Relaxed point defects in Zr3Ir3SiP2 (P-62m)

Each is one defect in a periodic cell, named by the atoms that it adds and removes. Nearby atoms may have rearranged, and its site needn't be the most stable one. Unless it was free, the lattice is the bulk crystal's, which may come from another functional.

One interstitial H atom (HIr6P4Si2Zr6), relaxed in r2SCAN with the lattice free:
19
Lattice="3.2731 5.5302 0.0303 -3.2731 5.5302 -0.0303 0.0759 0 7.8228" pbc="T T T"
Zr 1.907 3.259 0.018
Si -3.099 5.547 0.039
Zr -0.534 5.547 0.001
Zr 1.907 7.836 0.018
Ir 1.68 5.547 1.92
Ir 0.835 1.451 2.013
P 0.001 3.711 1.956
P 0.001 7.384 1.956
Ir 0.835 9.643 2.013
Zr 1.912 3.246 3.923
Si -3.199 5.547 3.891
Zr -0.511 5.547 3.889
Zr 1.912 7.849 3.923
P -0.004 3.698 5.845
Ir 1.651 5.547 5.766
P -0.004 7.397 5.845
Ir 0.834 1.434 5.916
Ir 0.834 9.661 5.916
H 1.585 5.547 7.472
